Relaxed crystal structures

BAsH2 (P213), relaxed in r2SCAN:
{"group": "P2_13", "cell": {"a": 5.561}, "sites": [["B", "4a", 0.0739, 0.0739, 0.0739], ["As", "4a", 0.5924, 0.5924, 0.5924], ["H", "4a", 0.9495, 0.9495, 0.9495], ["H", "4a", 0.4366, 0.4366, 0.4366]]}

BAsH2 (P3m1), relaxed in r2SCAN:
{"group": "P3m1", "cell": {"a": 3.395, "c": 5.171}, "sites": [["B", "1a", 0, 0, 0], ["As", "1b", "1/3", "2/3", 0.1165], ["H", "1a", 0, 0, 0.7674], ["H", "1b", "1/3", "2/3", 0.408]]}

GaAsH2 (P213), relaxed in r2SCAN:
{"group": "P2_13", "cell": {"a": 6.419}, "sites": [["Ga", "4a", 0.0465, 0.0465, 0.0465], ["As", "4a", 0.6089, 0.6089, 0.6089], ["H", "4a", 0.9063, 0.9063, 0.9063], ["H", "4a", 0.4736, 0.4736, 0.4736]]}
